Relaxed crystal structures

KNb4Si8N16 (P-6m2), relaxed in r2SCAN:
{"group": "P-6m2", "cell": {"a": 5.896, "c": 12.116}, "sites": [["K", "1b", 0, 0, 0.5], ["Nb", "1a", 0, 0, 0], ["Nb", "3j", 0.5006, 0.4994, 0], ["N", "2i", "2/3", "1/3", 0.1059], ["N", "6n", 0.167, 0.833, 0.1045], ["Si", "2i", "2/3", "1/3", 0.2472], ["Si", "6n", 0.1673, 0.8327, 0.2448], ["N", "2h", "1/3", "2/3", 0.2897], ["N", "6n", 0.8342, 0.1658, 0.2911]]}

W7Si14N28F (P-6), relaxed in r2SCAN:
{"group": "P-6", "cell": {"a": 7.691, "c": 10.508}, "sites": [["F", "1b", 0, 0, 0.5], ["W", "1c", "1/3", "2/3", 0], ["W", "3j", 0.1869, 0.234, 0], ["W", "3j", 0.6187, 0.5233, 0], ["N", "2g", 0, 0, 0.1226], ["N", "6l", 0.2864, 0.8576, 0.1166], ["N", "6l", 0.7146, 0.143, 0.1166], ["Si", "2g", 0, 0, 0.3179], ["Si", "6l", 0.2874, 0.8579, 0.2819], ["Si", "6l", 0.7139, 0.1431, 0.2818], ["N", "2i", "2/3", "1/3", 0.3272], ["N", "6l", 0.8027, 0.7533, 0.328], ["N", "6l", 0.3791, 0.475, 0.3276]]}

CsTiNb2W8Si22N44 (Pm), relaxed in r2SCAN:
{"group": "Pm", "cell": {"a": 7.696, "b": 13.002, "c": 10.488, "beta": 92.99}, "sites": [["Cs", "1b", 0.0017, 0.5, 0.0028], ["Ti", "1a", 0.0016, 0, -0.0012], ["W", "1a", 0.3636, 0, 0.0911], ["W", "1a", 0.7256, 0, 0.1806], ["W", "1a", 0.0918, 0, 0.2727], ["Nb", "1a", 0.4549, 0, 0.3622], ["W", "1a", 0.8165, 0, 0.4543], ["Nb", "1a", 0.1788, 0, 0.5468], ["W", "1a", 0.5502, 0, 0.6401], ["W", "1a", 0.9098, 0, 0.7265], ["W", "1a", 0.2737, 0, 0.8167], ["W", "1a", 0.6335, 0, 0.9108], ["N", "2c", 0.0611, 0.0939, 0.8475], ["N", "2c", 0.4229, 0.096, 0.9396], ["N", "2c", 0.7855, 0.0939, 0.0303], ["N", "2c", 0.152, 0.0939, 0.1214], ["N", "2c", 0.5161, 0.0965, 0.2088], ["N", "2c", 0.8782, 0.0954, 0.3019], ["N", "2c", 0.2394, 0.0966, 0.392], ["N", "2c", 0.6082, 0.0961, 0.4884], ["N", "2c", 0.9651, 0.0967, 0.5763], ["N", "2c", 0.338, 0.0961, 0.669], ["N", "2c", 0.6991, 0.0962, 0.76], ["Si", "2c", 0.0611, 0.2256, 0.848], ["Si", "2c", 0.4245, 0.2293, 0.9394], ["Si", "2c", 0.7873, 0.2258, 0.0305], ["Si", "2c", 0.1519, 0.2256, 0.1217], ["Si", "2c", 0.5148, 0.229, 0.2121], ["Si", "2c", 0.8783, 0.2286, 0.3036], ["Si", "2c", 0.2417, 0.2285, 0.3939], ["Si", "2c", 0.6057, 0.229, 0.4857], ["Si", "2c", 0.9688, 0.2294, 0.5758], ["Si", "2c", 0.3339, 0.2288, 0.6666], ["Si", "2c", 0.6973, 0.2298, 0.7579], ["N", "2c", 0.9394, 0.2672, 0.1509], ["N", "2c", 0.3023, 0.268, 0.2416], ["N", "2c", 0.6663, 0.2669, 0.3335], ["N", "2c", 0.0291, 0.2679, 0.4241], ["N", "2c", 0.3934, 0.2673, 0.5152], ["N", "2c", 0.7571, 0.2689, 0.6071], ["N", "2c", 0.1213, 0.2671, 0.6975], ["N", "2c", 0.4853, 0.2682, 0.7885], ["N", "2c", 0.8499, 0.2678, 0.8799], ["N", "2c", 0.2112, 0.2677, 0.9699], ["N", "2c", 0.5765, 0.2683, 0.0602]]}

CsTiV2W8Si22N44 (Pm), relaxed in r2SCAN:
{"group": "Pm", "cell": {"a": 7.659, "b": 12.999, "c": 10.433, "beta": 93}, "sites": [["Cs", "1b", 0.0026, 0.5, 0.0038], ["Ti", "1a", 0.001, 0, -0.0011], ["W", "1a", 0.3637, 0, 0.0932], ["W", "1a", 0.7234, 0, 0.1827], ["W", "1a", 0.0959, 0, 0.2765], ["V", "1a", 0.4537, 0, 0.3622], ["W", "1a", 0.8169, 0, 0.4539], ["V", "1a", 0.1786, 0, 0.5444], ["W", "1a", 0.5466, 0, 0.6365], ["W", "1a", 0.9111, 0, 0.7245], ["W", "1a", 0.2724, 0, 0.8146], ["W", "1a", 0.6336, 0, 0.91], ["N", "2c", 0.0609, 0.094, 0.8463], ["N", "2c", 0.4219, 0.0955, 0.9394], ["N", "2c", 0.7848, 0.0936, 0.0313], ["N", "2c", 0.1522, 0.0937, 0.1234], ["N", "2c", 0.5137, 0.0943, 0.2145], ["N", "2c", 0.8794, 0.0953, 0.3025], ["N", "2c", 0.2455, 0.0922, 0.3965], ["N", "2c", 0.6034, 0.0937, 0.4842], ["N", "2c", 0.9719, 0.0941, 0.5739], ["N", "2c", 0.3334, 0.0938, 0.6637], ["N", "2c", 0.6979, 0.0954, 0.7578], ["Si", "2c", 0.0606, 0.2255, 0.8476], ["Si", "2c", 0.4237, 0.2283, 0.9393], ["Si", "2c", 0.7868, 0.2254, 0.0306], ["Si", "2c", 0.1518, 0.2253, 0.1221], ["Si", "2c", 0.5146, 0.2271, 0.2131], ["Si", "2c", 0.879, 0.2284, 0.3034], ["Si", "2c", 0.2433, 0.2251, 0.3946], ["Si", "2c", 0.6054, 0.2269, 0.4846], ["Si", "2c", 0.9704, 0.2269, 0.575], ["Si", "2c", 0.3331, 0.2269, 0.6655], ["Si", "2c", 0.6968, 0.2285, 0.757], ["N", "2c", 0.9393, 0.2676, 0.1507], ["N", "2c", 0.3024, 0.2665, 0.2426], ["N", "2c", 0.6669, 0.2667, 0.3333], ["N", "2c", 0.0313, 0.2663, 0.4238], ["N", "2c", 0.3942, 0.2667, 0.5149], ["N", "2c", 0.758, 0.266, 0.6056], ["N", "2c", 0.1212, 0.2668, 0.697], ["N", "2c", 0.4844, 0.2666, 0.7877], ["N", "2c", 0.8487, 0.2675, 0.8794], ["N", "2c", 0.2106, 0.2676, 0.97], ["N", "2c", 0.5753, 0.2669, 0.0609]]}

CsTiNbVW8Si22N44 (Pm), relaxed in r2SCAN:
{"group": "Pm", "cell": {"a": 7.677, "b": 13.004, "c": 10.462, "beta": 92.98}, "sites": [["Cs", "1b", 0.0027, 0.5, 0.004], ["Ti", "1a", 0.0008, 0, -0.0015], ["W", "1a", 0.3639, 0, 0.093], ["W", "1a", 0.7233, 0, 0.1822], ["W", "1a", 0.0947, 0, 0.2736], ["V", "1a", 0.4554, 0, 0.3602], ["W", "1a", 0.8142, 0, 0.4531], ["Nb", "1a", 0.1799, 0, 0.5443], ["W", "1a", 0.5496, 0, 0.6378], ["W", "1a", 0.9095, 0, 0.7264], ["W", "1a", 0.2732, 0, 0.8169], ["W", "1a", 0.6335, 0, 0.9106], ["N", "2c", 0.0609, 0.094, 0.8472], ["N", "2c", 0.4225, 0.0958, 0.9402], ["N", "2c", 0.7849, 0.0936, 0.0312], ["N", "2c", 0.1524, 0.0939, 0.1224], ["N", "2c", 0.5141, 0.0944, 0.2137], ["N", "2c", 0.8784, 0.0952, 0.3015], ["N", "2c", 0.2465, 0.0944, 0.3909], ["N", "2c", 0.6032, 0.0938, 0.4844], ["N", "2c", 0.9648, 0.0961, 0.575], ["N", "2c", 0.3383, 0.096, 0.6679], ["N", "2c", 0.6981, 0.0959, 0.759], ["Si", "2c", 0.0606, 0.2255, 0.8477], ["Si", "2c", 0.424, 0.2288, 0.9395], ["Si", "2c", 0.787, 0.2254, 0.0305], ["Si", "2c", 0.152, 0.2256, 0.1217], ["Si", "2c", 0.5145, 0.2274, 0.2128], ["Si", "2c", 0.8784, 0.2282, 0.3031], ["Si", "2c", 0.2431, 0.2268, 0.3935], ["Si", "2c", 0.6049, 0.2271, 0.4847], ["Si", "2c", 0.9687, 0.2285, 0.5752], ["Si", "2c", 0.3336, 0.2286, 0.6662], ["Si", "2c", 0.6965, 0.2292, 0.7574], ["N", "2c", 0.9394, 0.2674, 0.1506], ["N", "2c", 0.3026, 0.2678, 0.2415], ["N", "2c", 0.6665, 0.2664, 0.3333], ["N", "2c", 0.0305, 0.2664, 0.4236], ["N", "2c", 0.3935, 0.2669, 0.5148], ["N", "2c", 0.7563, 0.2673, 0.606], ["N", "2c", 0.1208, 0.2669, 0.697], ["N", "2c", 0.4848, 0.2681, 0.7885], ["N", "2c", 0.849, 0.2675, 0.8796], ["N", "2c", 0.2107, 0.2677, 0.9697], ["N", "2c", 0.5758, 0.267, 0.0609]]}

CsZr2W7Si18N36 (P-6m2), relaxed in r2SCAN:
{"group": "P-6m2", "cell": {"a": 8.777, "c": 13.067}, "sites": [["Cs", "1b", 0, 0, 0.5], ["W", "1a", 0, 0, 0], ["W", "6l", 0.3303, 0.0012, 0], ["Zr", "1c", "1/3", "2/3", 0], ["Zr", "1e", "2/3", "1/3", 0], ["N", "6n", 0.1102, 0.8898, 0.0954], ["N", "6n", 0.4507, 0.5493, 0.0956], ["N", "6n", 0.7836, 0.2164, 0.0968], ["Si", "6n", 0.1112, 0.8888, 0.2274], ["Si", "6n", 0.4453, 0.5547, 0.2267], ["Si", "6n", 0.7778, 0.2222, 0.2286], ["N", "6n", 0.2221, 0.7779, 0.2648], ["N", "6n", 0.556, 0.444, 0.2676], ["N", "6n", 0.8898, 0.1102, 0.2688]]}

CsTi2W9Si22N44 (Pm), relaxed in r2SCAN:
{"group": "Pm", "cell": {"a": 7.678, "b": 13.001, "c": 10.462, "beta": 93.01}, "sites": [["Cs", "1b", 0.0019, 0.5, 0.0053], ["Ti", "1a", 0, 0, 0.0001], ["W", "1a", 0.3646, 0, 0.0911], ["W", "1a", 0.7249, 0, 0.1806], ["W", "1a", 0.0892, 0, 0.2745], ["Ti", "1a", 0.4552, 0, 0.3653], ["W", "1a", 0.8184, 0, 0.455], ["W", "1a", 0.1809, 0, 0.5455], ["W", "1a", 0.548, 0, 0.6375], ["W", "1a", 0.9099, 0, 0.7269], ["W", "1a", 0.2727, 0, 0.8158], ["W", "1a", 0.6342, 0, 0.9097], ["N", "2c", 0.0613, 0.0942, 0.8473], ["N", "2c", 0.4225, 0.0959, 0.9389], ["N", "2c", 0.7858, 0.0941, 0.0302], ["N", "2c", 0.1531, 0.0938, 0.123], ["N", "2c", 0.5151, 0.0944, 0.2108], ["N", "2c", 0.8779, 0.0957, 0.3032], ["N", "2c", 0.2399, 0.0944, 0.3948], ["N", "2c", 0.6075, 0.0947, 0.4864], ["N", "2c", 0.9698, 0.0959, 0.5761], ["N", "2c", 0.3341, 0.0958, 0.6661], ["N", "2c", 0.6982, 0.096, 0.7585], ["Si", "2c", 0.0608, 0.2257, 0.8483], ["Si", "2c", 0.4242, 0.2288, 0.9396], ["Si", "2c", 0.7871, 0.2256, 0.0306], ["Si", "2c", 0.1521, 0.2252, 0.1222], ["Si", "2c", 0.5148, 0.2269, 0.2126], ["Si", "2c", 0.8782, 0.2287, 0.3036], ["Si", "2c", 0.2424, 0.227, 0.3942], ["Si", "2c", 0.6059, 0.2272, 0.485], ["Si", "2c", 0.9695, 0.2294, 0.5758], ["Si", "2c", 0.3335, 0.2291, 0.6663], ["Si", "2c", 0.6971, 0.2291, 0.7576], ["N", "2c", 0.9395, 0.2673, 0.1511], ["N", "2c", 0.3026, 0.2669, 0.2425], ["N", "2c", 0.6663, 0.2667, 0.3334], ["N", "2c", 0.0301, 0.2674, 0.4242], ["N", "2c", 0.3939, 0.2668, 0.5151], ["N", "2c", 0.7576, 0.2676, 0.6065], ["N", "2c", 0.1212, 0.2675, 0.6976], ["N", "2c", 0.4849, 0.2675, 0.7882], ["N", "2c", 0.8493, 0.2679, 0.8797], ["N", "2c", 0.211, 0.2677, 0.9703], ["N", "2c", 0.5759, 0.2675, 0.0607]]}
